Relaxed surfaces of Fe3B (Pnma)

Miller indices refer to the conventional cell with roughly a = 5.5 Å, b = 6.7 Å, c = 4.4 Å. A slab's termination, or an adsorbate's site, needn't be the most stable one. Unless it was free, the lattice is the bulk crystal's, which may come from another functional.

A (110) slab (12 B and 36 Fe atoms, net moment 88.1 μB), relaxed in r2SCAN:
48
Lattice="4.3216 0 0 0 8.6645 0 0 0 25.8563" pbc="T T F"
Fe 1.549 6.916 7.09
B 0.355 8.62 7.243
Fe 0.537 1.97 7.534
Fe 2.635 0.505 7.743
Fe 2.684 3.142 7.721
Fe 0.412 4.674 7.652
B 2.516 5.18 7.987
Fe 3.721 6.925 8.164
Fe 0.616 0.056 9.261
B 1.792 1.784 9.256
Fe 1.676 6.459 9.618
Fe 1.509 3.8 9.673
Fe 3.822 2.286 9.785
Fe 3.642 4.905 9.819
B 3.976 6.918 10.237
Fe 2.791 8.655 10.317
Fe 1.52 1.787 11.32
B 0.325 3.521 11.379
Fe 0.636 5.54 11.765
Fe 0.465 8.164 11.822
Fe 2.779 6.63 11.942
Fe 2.628 3.977 11.956
Fe 3.701 1.722 12.406
B 2.501 8.653 12.362
Fe 0.62 3.534 13.45
B 1.82 5.267 13.494
Fe 1.694 1.279 13.9
Fe 1.543 7.291 13.915
Fe 3.856 5.756 14.034
Fe 3.685 8.381 14.091
B 3.996 1.735 14.477
Fe 2.801 3.469 14.537
Fe 1.53 5.265 15.539
B 0.345 7.002 15.62
Fe 0.679 0.351 16.037
Fe 0.5 2.97 16.072
Fe 2.813 1.457 16.183
Fe 2.646 7.461 16.239
B 2.53 3.472 16.6
Fe 3.705 5.2 16.595
Fe 0.601 6.996 17.692
B 1.805 0.076 17.869
Fe 1.638 2.114 18.135
Fe 1.686 4.751 18.113
Fe 3.91 0.582 18.204
Fe 3.785 3.286 18.323
B 3.966 5.301 18.613
Fe 2.773 7.004 18.767

A (101) slab (16 B and 48 Fe atoms, net moment 118.6 μB), relaxed in r2SCAN:
64
Lattice="6.7022 0 0 0 6.9878 0 0 0 27.1183" pbc="T T F"
Fe 5.027 2.982 7.2
Fe 3.745 0.788 7.374
Fe 6.308 0.788 7.374
Fe 1.676 6.312 7.458
B 1.676 4.309 7.895
Fe 3.701 5.121 8.215
Fe 6.352 5.121 8.215
B 1.676 1.223 8.251
Fe 0.385 2.824 8.508
Fe 2.966 2.824 8.508
B 5.027 6.746 8.647
B 5.027 3.747 9.122
Fe 0.358 0.119 9.551
Fe 2.993 0.119 9.551
Fe 5.027 1.64 9.728
Fe 1.676 4.983 9.901
Fe 5.027 5.685 10.47
Fe 1.676 2.042 10.593
Fe 3.71 3.549 10.751
Fe 6.344 3.549 10.751
B 1.676 6.963 11.21
B 1.676 3.884 11.744
Fe 3.718 0.839 11.752
Fe 6.336 0.839 11.752
B 5.027 2.484 11.966
Fe 0.372 5.529 11.985
Fe 2.979 5.529 11.985
B 5.027 6.397 12.515
Fe 0.372 2.815 12.947
Fe 2.979 2.815 12.947
Fe 5.027 4.314 13.107
Fe 1.676 0.653 13.257
Fe 5.027 1.407 13.861
Fe 1.676 4.734 14.011
Fe 3.723 6.233 14.171
Fe 6.33 6.233 14.171
B 1.676 2.651 14.603
Fe 3.724 3.519 15.133
Fe 6.33 3.519 15.133
B 1.676 6.564 15.152
Fe 0.367 1.222 15.367
Fe 2.985 1.222 15.367
B 5.027 5.164 15.375
B 5.027 2.085 15.909
Fe 0.359 5.499 16.367
Fe 2.992 5.499 16.367
Fe 5.027 0.018 16.525
Fe 1.676 3.363 16.649
Fe 5.027 4.065 17.217
Fe 1.676 0.42 17.39
Fe 3.709 1.942 17.567
Fe 6.344 1.942 17.567
B 1.676 5.301 17.996
B 1.676 2.302 18.471
Fe 3.736 6.224 18.61
Fe 6.317 6.224 18.61
B 5.027 0.838 18.867
Fe 0.35 3.928 18.903
Fe 3.001 3.928 18.903
B 5.027 4.739 19.223
Fe 0.394 1.272 19.744
Fe 2.957 1.272 19.744
Fe 5.027 2.736 19.66
Fe 1.676 6.067 19.919

A (001) slab (12 B and 36 Fe atoms, net moment 88 μB), relaxed in r2SCAN:
48
Lattice="5.4912 0 0 0 6.7022 0 0 0 26.4216" pbc="T T F"
B 2.148 1.676 7.261
Fe 5.143 5.027 7.298
Fe 3.625 0.342 7.451
Fe 3.625 3.009 7.451
Fe 0.953 0.34 8.121
Fe 0.953 3.011 8.121
B 4.893 1.676 8.549
Fe 2.664 5.027 8.467
B 0.661 5.027 9.163
Fe 2.854 1.676 9.395
Fe 4.551 3.711 9.528
Fe 4.551 6.342 9.528
Fe 1.767 3.71 10.407
Fe 1.767 6.343 10.407
Fe 0.097 1.676 10.592
B 3.376 5.027 10.705
B 2.109 1.676 11.403
Fe 5.388 5.027 11.523
Fe 3.707 0.365 11.68
Fe 3.707 2.986 11.68
Fe 0.963 0.369 12.579
Fe 0.963 2.982 12.579
Fe 2.647 5.027 12.739
B 4.859 1.676 12.866
B 0.632 5.027 13.555
Fe 2.844 1.676 13.682
Fe 4.528 3.721 13.842
Fe 4.528 6.333 13.842
Fe 1.784 3.716 14.742
Fe 1.784 6.337 14.742
Fe 0.103 1.676 14.899
B 3.382 5.027 15.019
B 2.115 1.676 15.717
Fe 5.394 5.027 15.829
Fe 3.724 0.359 16.014
Fe 3.724 2.992 16.014
Fe 0.941 0.36 16.894
Fe 0.941 2.991 16.894
Fe 2.637 5.027 17.027
B 4.83 1.676 17.258
B 0.598 5.027 17.872
Fe 2.828 1.676 17.955
Fe 4.538 3.691 18.301
Fe 4.538 6.363 18.301
Fe 1.866 3.693 18.97
Fe 1.866 6.36 18.97
Fe 0.349 1.676 19.124
B 3.343 5.027 19.16

A (111) slab (16 B and 48 Fe atoms, net moment 118.6 μB), relaxed in r2SCAN:
64
Lattice="6.9878 0 0 2.6727 7.5135 0 0 0 26.1054" pbc="T T F"
Fe 1.921 1.054 7.265
Fe 6.191 3.832 7.416
Fe 4.613 6.094 7.614
Fe 9.489 7.445 7.805
B 7.157 2.09 7.926
Fe 1.83 3.436 8.194
Fe 7.614 5.661 8.303
B 3.344 2.012 8.376
B 2.698 5.424 8.514
Fe 4.15 3.944 8.76
Fe 5.368 1.639 8.976
Fe 3.509 0.009 9.07
B 5.763 5.224 9.158
Fe 1.298 1.258 9.561
Fe 6.873 3.502 9.668
Fe 4.12 6.272 9.94
Fe 8.828 7.039 10.051
Fe 3.435 2.297 10.431
Fe 2.054 4.537 10.478
Fe 6.821 5.849 10.833
B 4.503 0.572 10.855
Fe 4.94 4.201 11.176
Fe 6.143 1.856 11.31
B 0.578 0.339 11.364
B 7.017 3.936 11.723
Fe 1.464 2.427 11.814
Fe 2.676 0.065 11.878
B 3.1 3.698 12.186
Fe 3.43 5.95 12.246
Fe 8.251 7.245 12.553
Fe 4.167 1.978 12.694
Fe 8.448 4.758 12.974
Fe 6.14 5.503 13.132
Fe 0.76 0.769 13.411
Fe 6.337 3.015 13.552
Fe 4.17 4.311 13.859
B 4.5 6.563 13.919
Fe 2.252 2.683 14.227
Fe 3.463 0.32 14.291
B 7.571 6.324 14.382
B 4.349 2.409 14.742
Fe 5.773 0.892 14.795
Fe 2.66 6.059 14.929
B 7.412 2.175 15.251
Fe 7.766 4.412 15.272
Fe 5.546 5.724 15.628
Fe 1.493 0.45 15.674
Fe 5.76 3.221 16.055
Fe 3.48 3.989 16.166
Fe 7.715 6.759 16.438
Fe 3.629 1.49 16.545
B 1.837 5.037 16.948
Fe 1.419 2.739 17.035
Fe 6.548 1.108 17.129
Fe 3.45 6.317 17.346
B 4.902 4.837 17.592
B 1.584 0.735 17.729
Fe 6.974 4.6 17.802
Fe 5.771 6.825 17.911
B 4.759 0.657 18.179
Fe 5.098 2.815 18.3
Fe 2.987 4.167 18.491
Fe 8.397 6.429 18.689
Fe 3.006 1.693 18.84

A (010) slab (8 B and 24 Fe atoms, net moment 58.7 μB), relaxed in r2SCAN with the first 10 atoms held:
32
Lattice="4.3216 0 0 0 5.4912 0 0 0 26.2389" pbc="T T F"
Fe 3.691 1.779 11.727
Fe 2.791 4.524 11.727
Fe 1.53 0.967 12.467
Fe 0.631 3.712 12.467
Fe 3.852 0.108 13.772
B 0.342 2.12 13.772
Fe 2.631 2.853 13.772
B 1.819 4.865 13.772
Fe 1.53 0.967 15.078
Fe 0.631 3.712 15.078
Fe 3.828 0.169 7.172
B 0.263 2.121 7.209
Fe 2.655 2.914 7.172
B 1.898 4.867 7.209
Fe 1.549 0.991 8.285
Fe 0.611 3.736 8.285
Fe 3.691 1.782 9.146
Fe 2.792 4.528 9.146
B 2.496 0.628 10.426
Fe 1.678 2.643 10.385
B 3.986 3.374 10.426
Fe 0.483 5.388 10.385
Fe 3.695 1.784 15.812
Fe 2.788 4.53 15.812
B 2.512 0.639 17.094
B 3.97 3.384 17.094
Fe 1.658 2.632 17.165
Fe 0.503 5.378 17.165
Fe 3.601 1.822 18.419
Fe 2.881 4.568 18.419
Fe 1.441 0.919 19.162
Fe 0.72 3.665 19.162

A (201) slab (20 B and 60 Fe atoms, net moment 148 μB), relaxed in r2SCAN:
80
Lattice="6.7022 0 0 0 10.24 0 0 0 25.4046" pbc="T T F"
Fe 5.027 7.69 7.188
B 5.027 1.55 7.342
B 1.676 9.272 7.544
Fe 3.706 10.14 7.553
Fe 6.347 10.14 7.553
Fe 5.027 3.602 7.877
Fe 3.715 5.737 8.039
Fe 6.339 5.737 8.039
Fe 0.31 2.18 8.056
Fe 3.041 2.18 8.056
Fe 0.397 8.04 8.509
Fe 2.954 8.04 8.509
Fe 1.676 4.35 8.616
B 1.676 6.433 8.744
B 5.027 9.04 8.759
Fe 1.676 0.354 9.063
Fe 5.027 1.106 9.419
B 5.027 5.171 9.583
B 1.676 2.555 9.687
Fe 3.703 3.559 9.929
Fe 6.35 3.559 9.929
Fe 5.027 7.3 10.019
Fe 0.377 5.855 10.35
Fe 2.974 5.855 10.35
Fe 3.715 9.45 10.364
Fe 6.338 9.45 10.364
Fe 1.676 7.97 10.71
Fe 0.371 1.479 10.9
Fe 2.98 1.479 10.9
B 5.027 2.477 11.117
B 1.676 10.083 11.168
Fe 1.676 3.887 11.41
Fe 5.027 4.808 11.714
B 5.027 8.839 11.862
B 1.676 6.212 11.981
Fe 3.718 7.218 12.21
Fe 6.335 7.218 12.21
Fe 5.027 0.7 12.341
Fe 3.724 2.867 12.729
Fe 6.329 2.867 12.729
Fe 0.373 9.481 12.676
Fe 2.978 9.481 12.676
Fe 1.676 1.409 13.063
Fe 0.367 5.131 13.195
Fe 2.984 5.131 13.195
B 5.027 6.137 13.423
B 1.676 3.51 13.543
Fe 1.676 7.541 13.691
Fe 5.027 8.462 13.995
B 5.027 2.266 14.237
B 1.676 9.871 14.288
Fe 3.722 0.63 14.505
Fe 6.331 0.63 14.505
Fe 5.027 4.379 14.695
Fe 0.364 2.899 15.04
Fe 2.987 2.899 15.04
Fe 3.728 6.494 15.055
Fe 6.325 6.494 15.055
Fe 1.676 5.049 15.386
Fe 0.352 8.79 15.475
Fe 2.999 8.79 15.475
B 5.027 9.794 15.717
B 1.676 7.178 15.821
Fe 1.676 1.002 15.986
Fe 5.027 1.755 16.342
B 1.676 3.309 16.645
B 5.027 5.916 16.66
Fe 5.027 7.998 16.788
Fe 3.748 4.309 16.896
Fe 6.305 4.309 16.896
Fe 3.661 10.169 17.349
Fe 6.393 10.169 17.349
Fe 0.364 6.612 17.365
Fe 2.987 6.612 17.365
Fe 1.676 8.747 17.528
Fe 0.355 2.209 17.851
Fe 2.996 2.209 17.851
B 5.027 3.077 17.86
B 1.676 0.559 18.063
Fe 1.676 4.659 18.217

A (121) slab (20 B and 60 Fe atoms, net moment 146.6 μB), relaxed in r2SCAN:
80
Lattice="6.9878 0 0 -1.6425 9.5421 0 0 0 25.8997" pbc="T T F"
Fe 6.195 1.673 7.223
B -1.52 9.436 7.338
Fe 1.881 7.018 7.619
B 1.606 9.074 7.61
Fe 1.811 0.967 7.794
Fe -0.035 5.483 8.018
Fe 3.729 8.636 8.016
Fe 4.692 3.752 8.096
Fe 4.561 6.27 8.315
Fe -0.369 8.036 8.344
Fe 4.141 1.267 8.489
Fe 0.596 3.069 8.62
B 2.677 2.752 8.708
Fe 2.5 4.882 8.659
Fe 6.877 0.595 9.289
B 5.743 2.336 9.338
B 2.9 6.946 9.433
Fe 1.787 8.709 9.596
B -1.029 6.598 9.819
Fe 6.092 4.478 10.022
Fe 1.053 6.174 10.23
Fe 2.051 1.292 10.33
Fe 4.512 8.019 10.27
Fe 4.071 3.064 10.351
Fe 1.821 3.812 10.713
Fe 3.95 5.587 10.751
Fe 4.93 0.717 10.877
Fe -0.186 8.408 10.898
Fe -0.157 2.403 11.106
B 0.023 0.3 11.34
Fe 2.536 7.681 11.618
B 1.453 9.474 11.682
B 0.183 4.542 11.82
Fe -0.883 6.314 11.909
B 3.253 4.144 12.198
Fe 3.432 2.06 12.443
Fe 5.339 3.729 12.637
Fe 1.828 5.602 12.62
Fe 1.463 0.686 12.756
Fe 4.684 8.384 12.768
Fe 6.137 1.35 13.144
Fe 1.274 3.194 13.132
Fe 4.13 5.976 13.28
Fe 0.618 7.849 13.263
Fe 2.526 9.518 13.457
B 2.705 7.434 13.702
Fe -0.148 5.264 13.991
B 5.775 7.036 14.079
B 4.504 2.105 14.218
Fe 3.421 3.897 14.282
B 0.59 1.736 14.559
Fe -0.873 9.175 14.793
Fe 2.67 1.319 15.023
Fe 6.143 3.17 15.002
Fe 2.008 5.991 15.149
Fe 4.137 7.767 15.187
Fe 1.887 8.514 15.549
Fe 5.549 0.744 15.569
Fe 1.446 3.559 15.63
Fe 4.905 5.404 15.669
Fe -0.135 7.1 15.878
B -0.001 4.98 16.081
Fe 4.171 2.869 16.304
B 3.058 4.632 16.466
Fe 0.723 1.442 16.611
B 0.214 9.243 16.562
Fe 3.457 6.696 17.241
B 3.281 8.827 17.191
Fe 5.362 8.51 17.28
Fe 3.459 0.769 17.411
Fe 6.327 3.542 17.556
Fe 1.397 5.308 17.584
Fe 1.266 7.826 17.804
Fe 2.228 2.943 17.884
Fe -0.995 6.095 17.881
Fe 5.789 1.069 18.105
B 4.351 2.504 18.29
Fe 4.076 4.56 18.281
B 0.49 2.143 18.562
Fe 1.405 0.363 18.677

A (100) slab (8 B and 24 Fe atoms, net moment 60 μB), relaxed in r2SCAN:
32
Lattice="4.3216 0 0 0 6.7022 0 0 0 25.3375" pbc="T T F"
Fe 0.417 1.676 7.281
B 2.481 1.676 7.801
Fe 1.565 3.671 8.166
Fe 1.565 6.383 8.166
Fe 3.699 0.369 8.969
Fe 3.699 2.982 8.969
B 0.312 5.027 9.203
Fe 1.683 1.676 9.833
Fe 2.62 5.027 10.017
B 3.975 1.676 10.567
Fe 0.625 3.742 10.876
Fe 0.625 6.311 10.876
Fe 2.797 0.36 11.704
Fe 2.797 2.991 11.704
B 1.808 5.027 12.038
Fe 0.491 1.676 12.554
Fe 3.831 5.027 12.784
B 2.514 1.676 13.3
Fe 1.525 3.711 13.634
Fe 1.525 6.342 13.634
Fe 3.697 0.391 14.462
Fe 3.697 2.96 14.462
B 0.346 5.027 14.77
Fe 1.702 1.676 15.32
Fe 2.639 5.027 15.505
B 4.01 1.676 16.134
Fe 0.622 3.72 16.369
Fe 0.622 6.333 16.369
Fe 2.757 0.319 17.171
Fe 2.757 3.032 17.171
B 1.841 5.027 17.536
Fe 3.905 5.027 18.057

A (021) slab (16 B and 48 Fe atoms, net moment 118.5 μB), relaxed in r2SCAN:
64
Lattice="5.4912 0 0 0 10.9372 0 0 0 24.6992" pbc="T T F"
Fe 4.702 0.037 7.179
Fe 2.687 1.728 7.574
Fe 1.741 10.403 7.581
B 4.815 7.155 7.715
Fe 3.686 8.866 7.782
B 0.646 1.238 7.972
Fe 2.91 6.505 8.161
Fe 0.971 8.225 8.258
Fe 3.663 3.916 8.359
Fe 1 3.205 8.806
Fe 0.065 5.607 8.81
B 3.385 10.889 8.827
Fe 4.541 1.77 9.109
B 2.091 4.92 9.29
Fe 5.37 10.213 9.363
Fe 1.787 0.965 9.715
Fe 4.511 7.646 9.755
Fe 2.614 9.261 10.024
B 4.887 3.7 10.097
Fe 1.742 6.895 10.265
Fe 3.707 5.436 10.499
Fe 2.852 3.053 10.6
B 0.615 8.642 10.604
Fe 3.717 0.414 11.036
Fe 0.956 4.693 11.001
Fe 0.105 2.074 11.362
B 3.347 7.465 11.493
Fe 0.973 10.644 11.62
Fe 4.508 9.208 11.811
B 2.121 1.454 11.894
Fe 5.37 6.812 11.968
Fe 1.773 8.498 12.341
Fe 4.519 4.169 12.358
Fe 2.624 5.855 12.731
B 4.867 0.276 12.805
Fe 1.763 3.459 12.889
Fe 3.719 2.023 13.079
B 0.601 5.202 13.206
Fe 2.851 10.593 13.338
Fe 0.971 1.316 13.664
Fe 3.702 7.974 13.698
B 3.361 4.025 14.095
Fe 0.106 9.614 14.099
Fe 0.961 7.231 14.2
Fe 4.488 5.772 14.434
B 2.142 8.967 14.603
Fe 5.359 3.406 14.675
Fe 1.766 5.021 14.944
Fe 4.533 0.764 14.984
Fe 2.624 2.454 15.336
B 4.837 7.747 15.41
Fe 1.796 10.897 15.59
B 0.64 1.778 15.873
Fe 2.811 7.06 15.89
Fe 3.746 9.462 15.893
Fe 0.917 8.751 16.34
Fe 3.716 4.442 16.441
Fe 0.165 6.162 16.539
B 3.392 0.491 16.727
Fe 0.94 3.801 16.917
B 2.07 5.512 16.985
Fe 5.432 0.002 17.125
Fe 4.487 2.264 17.118
Fe 1.956 1.693 17.52

A (210) slab (20 B and 60 Fe atoms, net moment 149.5 μB), relaxed in r2SCAN:
80
Lattice="4.3216 0 0 0 14.4856 0 0 0 26.3724" pbc="T T F"
Fe 3.878 2.974 7.182
Fe 2.604 10.217 7.182
Fe 1.72 4.617 7.552
Fe 0.624 6.874 7.596
Fe 0.44 11.86 7.552
Fe 1.537 14.116 7.596
B 3.946 4.93 7.935
B 2.536 12.173 7.935
B 0.322 1.27 8.198
B 1.839 8.513 8.198
Fe 2.796 6.572 8.613
Fe 3.686 13.815 8.613
Fe 2.595 1.634 8.793
Fe 3.888 8.877 8.793
Fe 0.602 3.111 9.196
Fe 1.558 10.354 9.196
Fe 2.796 4.139 9.602
Fe 3.686 11.382 9.602
Fe 0.493 5.685 9.873
Fe 1.668 12.928 9.873
Fe 0.617 0.732 10.16
Fe 1.543 7.975 10.16
B 2.512 5.955 10.59
B 3.97 13.197 10.59
B 1.833 2.371 10.71
B 0.327 9.614 10.71
Fe 2.788 0.355 11.152
Fe 3.695 7.598 11.152
Fe 3.84 2.652 11.404
Fe 2.643 9.895 11.404
Fe 1.531 4.192 11.683
Fe 0.63 11.435 11.683
Fe 3.705 5.186 12.143
Fe 2.778 12.429 12.143
Fe 1.694 6.711 12.455
Fe 0.466 13.954 12.455
Fe 1.538 1.771 12.673
Fe 0.623 9.014 12.673
B 3.978 6.997 13.123
B 2.505 14.24 13.123
B 0.344 3.411 13.249
B 1.817 10.654 13.249
Fe 3.699 1.394 13.699
Fe 2.784 8.637 13.699
Fe 2.627 3.697 13.917
Fe 3.855 10.94 13.917
Fe 0.617 5.222 14.229
Fe 1.544 12.464 14.229
Fe 2.791 6.216 14.689
Fe 3.692 13.459 14.689
Fe 1.679 0.513 14.968
Fe 0.482 7.756 14.968
Fe 0.627 2.81 15.221
Fe 1.534 10.053 15.221
B 3.994 0.794 15.662
B 2.488 8.037 15.662
B 1.809 4.454 15.783
B 0.352 11.696 15.783
Fe 2.778 2.433 16.212
Fe 3.704 9.676 16.212
Fe 3.828 4.723 16.5
Fe 2.654 11.965 16.5
Fe 1.525 6.269 16.771
Fe 0.635 13.511 16.771
Fe 2.763 0.054 17.176
Fe 3.719 7.297 17.176
Fe 0.434 1.532 17.58
Fe 1.727 8.774 17.58
Fe 1.525 3.836 17.76
Fe 0.636 11.079 17.76
B 2.483 1.895 18.174
B 4 9.138 18.174
B 0.376 5.478 18.438
B 1.785 12.721 18.438
Fe 3.698 3.534 18.776
Fe 2.601 5.791 18.821
Fe 2.785 10.777 18.776
Fe 3.881 13.034 18.821
Fe 1.717 0.191 19.19
Fe 0.443 7.434 19.19

A (120) slab (16 B and 48 Fe atoms, net moment 118.8 μB), relaxed in r2SCAN:
64
Lattice="4.3216 0 0 0 12.866 0 0 0 25.3733" pbc="T T F"
Fe 0.605 3.017 7.252
B 0.324 1.018 7.5
Fe 2.97 10.112 7.487
Fe 2.542 1.54 7.839
Fe 1.749 7.901 7.812
Fe 1.482 12.126 7.869
B 3.989 8.381 8.036
Fe 3.764 6.375 8.293
Fe 1.57 5.245 8.475
B 1.803 3.237 8.899
Fe 3.677 12.481 8.857
Fe 0.526 10.136 8.991
Fe 3.772 3.952 9.143
Fe 0.581 1.639 9.403
B 2.532 10.795 9.391
Fe 2.837 8.757 9.75
Fe 0.634 7.638 9.936
B 0.335 5.604 10.204
Fe 2.777 1.946 10.412
Fe 1.683 12.502 10.449
Fe 2.619 6.25 10.528
Fe 1.516 3.969 10.783
B 3.961 0.27 10.868
Fe 3.695 11.098 11.099
Fe 1.508 10 11.316
B 1.816 7.957 11.634
Fe 3.687 4.261 11.803
Fe 0.466 1.972 11.98
Fe 3.834 8.593 12.02
Fe 0.618 6.309 12.164
B 2.494 2.605 12.34
Fe 2.779 0.567 12.6
Fe 0.618 12.347 12.774
B 0.333 10.309 13.034
Fe 2.779 6.605 13.21
Fe 1.673 4.321 13.353
Fe 2.626 10.942 13.394
Fe 1.526 8.653 13.571
B 3.977 4.958 13.739
Fe 3.668 2.914 14.057
Fe 1.535 1.816 14.274
B 1.801 12.644 14.505
Fe 3.677 8.945 14.59
Fe 0.458 6.665 14.845
Fe 3.844 0.412 14.925
Fe 0.617 10.969 14.961
B 2.496 7.31 15.169
Fe 2.794 5.277 15.437
Fe 0.676 4.157 15.624
B 0.371 2.12 15.982
Fe 2.742 11.276 15.971
Fe 1.611 8.962 16.231
Fe 2.687 2.778 16.383
Fe 1.517 0.433 16.516
B 3.964 9.677 16.475
Fe 3.731 7.669 16.899
Fe 1.603 6.539 17.081
B 1.828 4.534 17.337
Fe 3.642 0.789 17.504
Fe 0.381 11.374 17.534
Fe 3.91 5.013 17.561
Fe 0.809 2.802 17.886
B 2.485 11.897 17.874
Fe 2.766 9.897 18.121
